Relaxed structures from a DFT study of a regular O atom near the interface of amorphous Al2O3 on ZnO(11-20)

They can include metastable forms and reference structures, such as a clean host or a free molecule. Learned potentials proposed many of the starting structures, and made any amorphous part.

A reaction's end (Al50HO139Zn64, charge +1), relaxed in r2SCAN:
254
Lattice="11.2082 0 0 0 10.4233 0 0 0 24.4161" pbc="T T T"
Zn 7.541 2.674 0.263
O 3.935 7.143 0.526
O 9.618 1.708 0.603
Zn 3.82 5.143 0.642
O 7.554 10.032 0.606
Zn 9.543 10.173 0.594
O 7.543 4.593 0.69
Zn 1.852 2.605 0.805
O 1.853 4.617 0.775
Zn 1.996 7.913 0.787
Zn 7.627 7.925 0.842
O 1.99 9.812 0.793
Zn 3.738 0.062 0.943
O 3.772 2.068 0.867
O 9.46 7.268 0.857
Zn 9.292 5.237 0.952
O 6.714 2.078 2.19
Zn 10.33 2.509 2.246
Zn 6.632 5.192 2.244
Zn 6.721 0.126 2.304
O 4.725 4.641 2.305
Zn 4.82 7.797 2.264
O 4.873 9.785 2.342
O 10.384 9.759 2.338
Zn 1.029 10.398 2.344
O 1.02 1.96 2.402
Zn 4.877 2.676 2.406
O 10.401 4.507 2.373
O 1.124 7.169 2.432
O 6.67 7.186 2.364
Zn 10.482 7.807 2.437
Zn 1.024 5.217 2.493
Zn 7.607 2.622 3.845
O 9.462 1.956 3.922
O 7.579 4.592 3.914
O 3.905 7.202 3.914
O 7.611 9.783 3.891
Zn 9.474 10.405 3.944
O 3.898 1.962 3.954
Zn 2.024 2.567 3.976
O 2.024 4.546 4.016
Zn 3.87 5.228 3.966
Zn 9.45 5.164 3.99
O 9.482 7.142 3.997
Zn 2.044 7.835 4.024
Zn 7.619 7.8 3.962
O 2.028 9.801 3.971
Zn 3.901 10.402 3.954
O 6.703 1.959 5.499
Zn 10.426 2.566 5.517
Zn 6.685 5.194 5.537
Zn 4.837 7.797 5.549
Zn 6.706 10.404 5.519
O 1.084 1.947 5.592
Zn 4.841 2.591 5.558
O 10.431 4.542 5.58
O 4.816 4.569 5.568
Zn 1.083 5.18 5.622
O 1.1 7.157 5.622
O 6.697 7.168 5.588
Zn 10.438 7.781 5.583
O 4.843 9.77 5.556
O 10.431 9.757 5.552
Zn 1.083 10.396 5.576
Zn 7.652 2.562 7.105
O 7.64 4.538 7.138
O 7.653 9.752 7.125
O 3.909 1.949 7.173
O 9.514 1.925 7.155
Zn 2.043 2.573 7.178
O 2.037 4.547 7.225
Zn 3.899 5.183 7.193
Zn 9.506 5.155 7.2
O 9.511 7.132 7.203
O 3.913 7.159 7.182
Zn 2.046 7.782 7.224
Zn 7.649 7.78 7.185
O 2.04 9.755 7.178
Zn 3.901 10.393 7.154
Zn 9.515 10.372 7.178
O 6.736 1.924 8.745
Zn 10.467 2.537 8.743
Zn 6.706 5.169 8.734
Zn 6.724 10.37 8.736
O 1.132 1.935 8.82
Zn 4.882 2.579 8.753
O 10.463 4.511 8.811
O 4.839 4.554 8.819
Zn 1.119 5.153 8.848
O 6.73 7.142 8.829
Zn 4.865 7.783 8.781
Zn 10.478 7.751 8.777
O 10.466 9.725 8.793
O 4.859 9.755 8.753
Zn 1.115 10.378 8.789
O 1.137 7.134 8.872
Zn 7.685 2.542 10.325
O 7.659 4.516 10.315
O 7.678 9.704 10.315
Zn 3.93 10.402 10.348
O 9.539 1.853 10.368
O 3.995 1.965 10.396
Zn 2.135 2.588 10.364
Zn 9.537 5.078 10.442
O 4 7.138 10.437
O 9.547 7.075 10.401
Zn 7.683 7.742 10.416
Zn 2.139 7.757 10.432
O 2.083 9.721 10.358
Zn 9.545 10.29 10.43
O 2.056 4.565 10.476
Zn 3.939 5.159 10.457
Zn 10.592 2.397 11.887
Zn 10.532 7.668 11.941
O 4.918 9.755 11.928
O 1.254 1.822 12.011
O 6.792 1.887 12.026
O 10.535 4.359 12.037
Zn 6.811 5.112 11.993
Zn 6.793 10.282 12
Zn 4.884 2.555 12.067
O 4.922 4.569 12.124
Zn 4.918 7.76 12.074
O 10.561 9.661 12.068
Zn 1.252 10.254 12.067
Zn 1.174 5.121 12.204
O 6.818 7.104 12.227
O 1.233 7.175 12.21
O 8.046 4.171 13.122
O 8.093 9.384 13.117
O 2.639 9.436 13.225
O 3.685 1.626 13.333
O 2.514 4.18 13.33
O 9.384 6.579 13.322
O 9.332 1.561 13.403
Al 7.773 2.479 13.405
O 3.772 6.827 13.405
Al 2.125 2.442 13.489
Al 7.943 7.665 13.528
Al 4.134 10.347 13.511
Al 9.708 4.809 13.616
Al 2.28 7.77 13.59
Al 4.007 5.069 13.663
Al 9.683 10.068 13.678
O 0.244 5.502 14.317
O 0.678 2.893 14.387
O 11.133 0.332 14.545
O 5.509 10.024 14.479
O 9.935 8.543 14.636
O 6.874 2.002 14.831
Al 10.467 1.998 14.828
Al 10.913 7.087 14.828
O 4.916 4.163 14.868
O 1.222 8.082 15.014
O 9.564 3.711 15.062
O 7.512 7.531 15.264
Al 6.762 0.288 15.412
Al 1.311 4.383 15.371
O 2.828 5.561 15.639
Al 0.973 9.841 15.654
O 8.525 10.268 15.665
O 2.408 0.35 15.774
Al 6.171 3.23 15.933
Al 8.872 8.401 16.076
O 2.388 3.089 16.153
O 6.891 4.906 16.224
Al 3.798 4.109 16.31
O 5.016 7.685 16.347
Al 6.436 6.615 16.371
O 9.992 6.882 16.373
O 10.16 1.863 16.594
H 9.533 6.12 16.74
Al 9.933 3.606 16.795
Al 3.122 1.503 16.916
O 4.687 2.6 16.875
O 0.227 4.596 16.856
Al 3.53 6.713 16.991
O 6.319 0.091 17.096
Al 9.489 0.301 17.178
O 11.06 9.732 17.163
O 7.274 2.789 17.357
O 4.499 5.286 17.538
O 1.825 6.783 17.747
Al 5.046 9.13 17.658
O 8.747 8.826 17.778
O 3.929 0.04 17.889
Al 7.367 4.617 17.938
O 7.183 6.583 18.014
Al 6.983 1.302 18.246
O 9.159 4.473 18.155
Al 0.414 5.83 18.174
O 3.948 7.862 18.446
O 2.143 1.544 18.535
O 8.648 0.808 18.651
Al 11.082 8.981 18.811
Al 7.601 8.077 18.891
O 2.762 4.102 19.005
Al 4.484 4.474 19.122
O 10.709 7.213 19.054
Al 2.832 0.083 19.236
Al 1.341 2.959 19.244
Al 2.434 7.638 19.183
O 6.167 9.104 19.163
O 6.248 4.165 19.275
O 1.621 9.187 19.284
O 10.847 2.356 19.377
O 0.407 4.663 19.495
Al 9.943 3.923 19.764
O 6.266 1.481 19.944
Al 9.67 1.239 20.131
O 10.379 9.907 20.157
O 8.637 2.775 20.342
O 2.166 6.596 20.493
O 8.176 7.704 20.505
Al 5.735 10.244 20.468
Al 6.964 3.127 20.561
Al 9.812 6.933 20.626
O 3.928 10.25 20.682
Al 2.344 4.752 20.769
O 4.199 4.703 20.868
O 9.485 5.218 20.919
O 1.747 2.996 20.993
O 11.043 7.65 21.733
O 6.892 4.37 21.847
O 6.661 9.633 21.849
Al 10.875 9.851 21.936
O 1.384 0.088 22.028
O 10.131 1.113 21.973
Al 1.604 7.091 22.15
Al 7.115 7.765 22.13
Al 5.307 5.062 22.171
O 5.471 6.821 22.157
Al 1.638 1.878 22.282
O 1.829 5.275 22.42
Al 3.15 10.066 22.362
Al 8.662 4.92 22.529
O 2.95 8.232 22.536
O 3.306 1.515 22.758
O 8.487 6.771 22.798
O 8.811 3.273 23.11
Al 10.111 2.204 23.387
Al 4.592 7.892 23.424
O 10.136 9.193 23.435
O 4.631 4.142 23.547
O 6.127 1.548 23.637
O 0.663 2.634 23.567
O 10.304 5.313 23.615
Al 10.194 7.35 23.569
O 4.525 9.771 23.594
Al 6.365 10.137 23.619
Al 4.555 2.363 23.697
Al 0.84 5.145 23.829
O 6.401 8.22 23.818
O 0.855 7.019 23.918

A reaction's end (Al50HO139Zn64, charge +1), relaxed in r2SCAN:
254
Lattice="11.2082 0 0 0 10.4233 0 0 0 24.4161" pbc="T T T"
Zn 7.533 2.72 0.271
O 3.929 7.182 0.517
O 9.66 1.767 0.576
Zn 3.822 5.185 0.625
O 7.561 10.069 0.612
Zn 9.553 10.226 0.595
O 1.864 4.634 0.749
O 7.551 4.634 0.688
Zn 1.871 2.648 0.814
O 9.47 7.295 0.834
Zn 1.977 7.928 0.774
Zn 7.635 7.955 0.843
O 1.989 9.836 0.782
O 3.786 2.109 0.863
Zn 9.308 5.27 0.94
Zn 3.729 0.101 0.966
O 6.728 2.101 2.188
Zn 6.729 0.147 2.329
Zn 10.339 2.535 2.258
O 4.731 4.668 2.284
Zn 6.641 5.22 2.253
Zn 4.822 7.819 2.264
O 4.878 9.81 2.339
O 10.377 9.787 2.34
Zn 1.029 10.408 2.346
O 1.03 1.974 2.384
Zn 4.89 2.705 2.415
O 10.407 4.532 2.362
O 1.119 7.197 2.429
O 6.678 7.216 2.363
Zn 10.473 7.83 2.436
Zn 1.033 5.246 2.467
O 3.901 1.973 3.944
O 9.473 1.968 3.926
Zn 7.616 2.632 3.861
O 7.584 4.604 3.913
O 3.905 7.212 3.905
O 7.613 9.795 3.907
Zn 2.022 2.576 3.982
O 2.02 4.557 3.998
Zn 3.869 5.237 3.957
Zn 9.459 5.174 3.996
O 9.485 7.155 3.996
Zn 2.041 7.842 4.031
Zn 7.619 7.81 3.98
O 2.025 9.813 3.973
Zn 3.9 10.412 3.963
Zn 9.479 10.414 3.969
O 6.71 1.955 5.504
Zn 10.428 2.562 5.545
Zn 6.688 5.189 5.547
O 1.091 1.947 5.597
Zn 4.844 2.586 5.561
O 10.43 4.54 5.585
O 4.816 4.566 5.551
Zn 1.085 5.173 5.623
O 1.097 7.153 5.62
O 6.698 7.165 5.599
Zn 4.835 7.791 5.553
Zn 10.432 7.776 5.604
O 4.842 9.765 5.553
O 10.424 9.756 5.577
Zn 1.08 10.393 5.593
Zn 6.709 10.397 5.553
Zn 7.656 2.54 7.127
O 7.64 4.518 7.14
O 3.91 1.93 7.164
O 9.522 1.908 7.178
Zn 2.041 2.553 7.21
O 2.032 4.53 7.227
Zn 9.51 5.137 7.222
Zn 3.895 5.163 7.184
O 3.906 7.139 7.173
O 9.507 7.117 7.216
Zn 2.036 7.763 7.239
Zn 7.643 7.759 7.216
O 2.029 9.741 7.195
O 7.645 9.733 7.157
Zn 3.896 10.374 7.158
Zn 9.51 10.351 7.224
Zn 6.711 5.135 8.748
O 4.855 9.72 8.746
O 6.745 1.883 8.76
Zn 4.888 2.539 8.753
Zn 10.468 2.499 8.791
O 4.84 4.518 8.8
O 10.455 4.478 8.828
Zn 4.853 7.748 8.784
Zn 10.46 7.726 8.816
O 10.442 9.702 8.846
Zn 6.73 10.324 8.797
Zn 1.089 10.357 8.809
O 1.14 1.914 8.851
Zn 1.11 5.115 8.864
O 1.12 7.098 8.868
O 6.721 7.11 8.859
Zn 7.725 2.476 10.338
O 7.665 4.457 10.315
Zn 3.875 10.356 10.316
O 9.583 1.804 10.425
O 3.974 1.916 10.371
Zn 3.909 5.114 10.415
O 9.547 7.039 10.424
O 3.941 7.091 10.409
O 2.025 9.695 10.393
O 7.687 9.651 10.376
Zn 2.106 2.523 10.456
O 2.036 4.514 10.501
Zn 9.541 5.047 10.476
Zn 2.076 7.731 10.453
Zn 7.685 7.687 10.466
Zn 9.561 10.232 10.54
O 4.903 9.708 11.861
O 6.793 1.8 12.006
Zn 10.628 2.352 11.982
Zn 4.897 2.464 12.018
Zn 6.807 5.06 11.977
Zn 4.867 7.722 12.027
O 1.305 1.779 12.13
O 10.519 4.327 12.075
O 4.901 4.484 12.08
Zn 10.447 7.586 12.074
Zn 1.178 10.221 12.126
Zn 6.797 10.179 12.075
Zn 1.152 5.089 12.211
O 1.21 7.149 12.233
O 10.502 9.573 12.209
O 6.711 7.035 12.253
O 7.994 4.116 13.143
O 9.207 6.491 13.223
O 8.049 9.22 13.231
O 2.651 9.415 13.208
O 9.302 1.526 13.405
O 3.744 1.603 13.36
Al 7.744 2.425 13.389
O 2.472 4.179 13.425
O 3.752 6.77 13.389
Al 4.158 10.31 13.439
Al 9.652 4.803 13.635
Al 4.03 5.02 13.574
Al 7.816 7.512 13.613
Al 2.293 7.756 13.568
Al 2.182 2.383 13.712
Al 9.592 9.919 13.894
O 0.221 5.533 14.326
O 0.59 2.848 14.374
O 5.568 9.969 14.353
O 11.102 0.242 14.605
Al 10.395 1.926 14.832
O 6.749 1.996 14.779
O 9.93 8.32 14.839
O 4.957 4.292 14.903
O 9.541 3.705 15.084
Al 11.15 7.053 15.132
O 1.365 8.106 15.089
Al 1.324 4.349 15.245
Al 6.811 0.242 15.305
O 7.492 7.214 15.402
O 8.578 0.002 15.506
O 2.736 5.572 15.729
Al 0.997 9.847 15.712
O 2.434 0.352 15.769
O 2.559 2.987 15.765
Al 6.109 3.179 15.936
Al 3.765 4.199 16.278
O 4.903 7.706 16.265
Al 8.984 7.768 16.251
O 6.893 4.774 16.461
Al 6.189 6.437 16.47
O 10.178 1.832 16.62
O 10.321 6.639 16.643
Al 10.103 3.597 16.746
Al 3.133 1.538 16.875
O 0.449 4.409 16.86
O 4.633 2.787 17.04
Al 3.43 6.79 16.963
O 6.308 10.351 16.951
Al 9.473 0.209 17.081
O 11.107 9.742 17.223
O 7.182 2.435 17.321
O 4.592 5.443 17.473
O 8.712 8.784 17.626
Al 5.007 9.16 17.556
O 1.779 6.894 17.764
O 3.973 0.139 17.887
Al 7.511 4.035 17.912
Al 0.242 5.958 17.987
O 9.213 4.327 18.108
O 6.886 6.928 18.15
Al 6.917 0.983 18.3
O 2.14 1.637 18.448
O 3.974 7.941 18.449
O 8.646 0.652 18.656
O 2.783 4.193 18.843
H 6.459 6.383 18.828
Al 7.638 8.407 18.938
Al 11.166 9.055 18.876
Al 4.53 4.394 18.968
Al 1.325 3.089 19.119
O 10.701 7.339 19.123
Al 2.851 0.2 19.224
O 6.329 4.181 19.211
Al 2.451 7.703 19.193
O 6.22 9.449 19.162
O 1.685 9.279 19.329
O 10.88 2.393 19.411
O 0.377 4.771 19.378
Al 9.981 3.963 19.747
O 6.248 1.55 19.994
Al 9.68 1.266 20.098
O 10.414 9.959 20.2
O 8.627 2.797 20.258
O 2.231 6.66 20.503
O 8.152 7.811 20.496
Al 6.971 3.153 20.58
Al 9.798 6.994 20.64
Al 5.681 10.379 20.583
O 4.258 4.709 20.732
Al 2.399 4.831 20.682
O 3.892 10.361 20.712
O 1.811 3.081 20.873
O 9.454 5.261 20.877
O 6.881 4.441 21.806
O 11.042 7.638 21.767
O 6.647 9.69 21.885
O 10.098 1.185 21.972
Al 10.876 9.957 21.974
O 1.363 0.217 22.055
Al 5.283 5.114 22.105
O 5.444 6.881 22.126
Al 1.651 2.022 22.218
Al 1.607 7.104 22.16
Al 7.098 7.822 22.15
O 1.863 5.284 22.37
Al 3.104 10.146 22.397
Al 8.655 4.973 22.508
O 2.917 8.305 22.547
O 3.287 1.613 22.758
O 8.484 6.823 22.762
O 8.759 3.313 23.069
Al 10.097 2.294 23.362
Al 4.565 7.948 23.421
O 10.17 9.235 23.447
O 0.649 2.837 23.479
O 4.618 4.201 23.493
O 6.122 1.597 23.632
O 10.291 5.33 23.574
Al 10.234 7.374 23.556
O 4.51 9.833 23.594
Al 4.556 2.426 23.693
Al 6.354 10.184 23.653
Al 0.838 5.054 23.756
O 6.379 8.255 23.831
O 0.873 6.982 23.916

A reaction's end (Al50HO139Zn64, charge +1), relaxed in r2SCAN:
254
Lattice="11.2082 0 0 0 10.4233 0 0 0 24.4161" pbc="T T T"
Zn 7.483 2.768 0.236
O 7.544 4.745 0.538
O 3.889 7.22 0.524
O 9.715 1.814 0.588
Zn 3.769 5.22 0.612
O 7.537 10.134 0.565
Zn 9.538 10.289 0.628
O 1.819 4.642 0.745
O 3.754 2.128 0.832
Zn 1.839 2.655 0.779
Zn 1.94 7.959 0.791
Zn 7.598 8.032 0.82
O 1.96 9.861 0.811
O 9.428 7.35 0.866
Zn 3.703 0.123 0.955
Zn 9.292 5.327 1.02
O 6.727 2.159 2.14
O 4.729 4.691 2.242
Zn 6.633 5.257 2.166
Zn 6.716 0.192 2.295
Zn 10.346 2.561 2.284
O 6.661 7.249 2.335
Zn 4.803 7.852 2.26
O 4.868 9.846 2.33
Zn 1.018 0.011 2.379
O 1.036 2.001 2.383
Zn 4.867 2.724 2.381
O 10.391 4.557 2.396
O 1.095 7.216 2.449
O 10.363 9.822 2.365
Zn 1.023 5.264 2.473
Zn 10.457 7.869 2.462
Zn 7.609 2.656 3.838
O 7.57 4.631 3.842
O 3.912 1.984 3.928
O 9.464 1.987 3.939
Zn 3.879 5.248 3.932
O 3.903 7.226 3.905
O 7.598 9.82 3.874
Zn 9.466 0.009 3.998
Zn 2.032 2.588 3.983
O 2.029 4.569 3.988
Zn 9.444 5.194 4.03
O 9.47 7.174 4.015
Zn 7.604 7.83 3.957
Zn 2.038 7.853 4.043
O 2.028 9.823 3.992
Zn 3.904 10.421 3.975
O 6.717 1.96 5.481
O 4.826 4.562 5.519
Zn 6.696 5.188 5.509
Zn 6.711 10.4 5.537
O 1.101 1.946 5.597
Zn 4.847 2.581 5.559
Zn 10.437 2.56 5.557
O 10.435 4.539 5.591
Zn 1.093 5.171 5.617
O 1.102 7.152 5.634
O 6.7 7.165 5.58
Zn 4.836 7.791 5.558
Zn 10.437 7.778 5.619
O 4.844 9.768 5.572
O 10.432 9.759 5.586
Zn 1.093 10.391 5.623
Zn 7.669 2.527 7.109
O 7.654 4.507 7.098
O 7.658 9.718 7.13
O 3.928 1.908 7.163
O 9.534 1.893 7.188
Zn 2.057 2.532 7.218
O 2.05 4.511 7.206
Zn 3.911 5.147 7.158
Zn 9.523 5.121 7.24
O 3.921 7.127 7.184
O 9.518 7.103 7.229
Zn 7.652 7.74 7.2
O 2.048 9.724 7.218
Zn 9.528 10.335 7.246
Zn 3.916 10.351 7.206
Zn 2.048 7.747 7.256
O 6.762 1.857 8.743
Zn 6.739 5.1 8.726
Zn 4.897 2.498 8.767
Zn 10.496 2.464 8.803
O 10.475 4.444 8.831
O 4.869 4.481 8.753
Zn 1.126 5.086 8.845
O 6.733 7.077 8.84
Zn 4.866 7.718 8.805
Zn 10.48 7.695 8.83
O 4.864 9.694 8.814
Zn 6.741 10.3 8.766
O 1.167 1.874 8.858
O 1.144 7.071 8.887
O 10.48 9.673 8.852
Zn 1.136 10.316 8.861
Zn 7.757 2.441 10.313
O 7.719 4.416 10.278
O 7.727 9.606 10.319
O 4.004 1.845 10.386
O 9.608 1.761 10.435
Zn 3.928 5.079 10.352
O 9.573 6.992 10.434
O 3.962 7.063 10.444
Zn 7.71 7.636 10.443
Zn 3.924 10.284 10.443
Zn 2.136 2.47 10.472
O 2.066 4.463 10.451
Zn 9.591 4.998 10.508
Zn 2.083 7.675 10.496
O 2.062 9.642 10.453
Zn 9.606 10.185 10.553
Zn 6.875 5.016 11.947
O 6.824 1.76 11.999
Zn 10.656 2.299 12.003
Zn 4.909 2.394 12.041
O 4.977 4.431 11.953
Zn 6.855 10.159 11.982
O 1.323 1.715 12.136
O 10.562 4.28 12.116
Zn 10.472 7.51 12.099
Zn 4.876 7.67 12.078
O 4.966 9.665 12.054
Zn 1.194 4.996 12.197
O 6.734 6.985 12.208
O 10.519 9.498 12.22
Zn 1.202 10.158 12.199
O 1.224 7.042 12.275
O 8.057 4.072 13.119
O 9.229 6.426 13.241
O 8.03 9.188 13.179
O 2.556 4.086 13.274
O 2.668 9.309 13.27
O 3.748 1.523 13.368
O 9.338 1.461 13.4
Al 7.813 2.389 13.351
Al 4.085 4.942 13.414
O 3.764 6.692 13.455
Al 7.83 7.473 13.574
Al 2.273 7.654 13.637
Al 4.14 10.245 13.615
Al 2.204 2.364 13.707
Al 9.688 4.735 13.709
Al 9.576 9.848 13.896
O 0.58 2.765 14.376
O 0.145 5.39 14.502
O 11.09 0.151 14.621
O 4.999 4.236 14.732
O 6.863 2.041 14.782
O 5.401 10.017 14.781
Al 10.391 1.842 14.877
O 9.854 8.25 14.863
O 1.277 7.987 15.107
O 9.52 3.589 15.158
Al 11.048 6.96 15.211
O 7.363 7.266 15.3
Al 6.83 0.354 15.352
Al 1.113 4.122 15.48
O 8.532 10.332 15.465
O 2.59 2.798 15.669
Al 0.939 9.719 15.747
O 2.401 0.18 15.82
Al 6.305 3.281 15.915
O 2.514 5.245 15.869
Al 3.857 4.009 16.053
Al 8.814 7.731 16.243
O 6.927 4.896 16.289
Al 6.17 6.507 16.521
O 10.106 1.647 16.634
O 10.095 6.546 16.652
Al 3.172 1.43 16.79
O 4.793 2.655 16.826
O 5.24 7.986 16.807
Al 9.728 3.35 16.927
Al 9.366 0.052 17.091
O 6.505 0.437 17.091
O 0.301 4.003 17.117
O 10.993 9.591 17.228
O 7.663 2.896 17.35
O 4.615 5.316 17.262
Al 2.814 5.912 17.454
Al 5.349 9.584 17.471
O 8.515 8.794 17.605
H 4.404 7.597 17.738
O 1.3 6.766 17.847
O 3.959 0.087 17.89
Al 7.507 4.73 17.972
Al 10.937 5.888 18.15
O 7.18 6.553 18.076
Al 7.202 1.497 18.333
O 9.3 4.612 18.271
O 2.184 1.72 18.361
O 3.678 7.225 18.446
O 8.715 0.689 18.683
O 2.738 4.476 18.651
Al 1.197 3.176 18.883
Al 7.478 8.111 18.881
Al 11.021 9.008 18.912
Al 4.557 4.615 18.977
Al 2.174 7.663 19.134
O 6.088 9.23 19.113
Al 2.794 0.243 19.189
O 6.279 4.184 19.197
O 10.395 7.343 19.232
O 1.614 9.299 19.217
O 10.818 2.436 19.394
O 0.355 4.815 19.557
O 6.272 1.58 19.925
Al 9.943 3.977 19.902
Al 9.688 1.267 20.124
O 10.399 9.969 20.244
O 8.582 2.792 20.279
Al 5.681 10.361 20.439
O 2.057 6.742 20.534
O 7.974 7.783 20.524
Al 6.934 3.215 20.59
Al 2.173 4.903 20.635
O 3.869 10.384 20.645
O 1.834 3.095 20.69
O 4.113 4.803 20.691
Al 9.595 7.011 20.834
O 9.373 5.245 21.02
O 6.778 4.467 21.834
O 10.961 7.688 21.823
O 6.57 9.734 21.833
O 1.354 0.271 21.988
O 10.094 1.214 21.979
Al 10.872 9.982 22.004
Al 1.645 2.096 22.096
Al 5.164 5.154 22.074
O 5.36 6.913 22.148
Al 7.005 7.86 22.13
Al 1.528 7.145 22.199
Al 3.088 10.194 22.341
O 1.758 5.302 22.357
O 2.851 8.351 22.561
O 3.262 1.669 22.688
Al 8.555 4.99 22.66
O 8.477 6.908 22.748
O 8.698 3.282 23.064
Al 10.088 2.326 23.36
O 0.638 2.898 23.393
Al 4.503 7.996 23.423
O 4.526 4.239 23.469
O 10.192 9.299 23.506
O 6.077 1.651 23.603
O 10.222 5.338 23.646
Al 10.21 7.439 23.609
O 4.463 9.885 23.572
Al 6.309 10.242 23.599
Al 4.506 2.465 23.657
Al 0.772 5.045 23.76
O 6.332 8.314 23.811
O 0.826 6.994 23.95
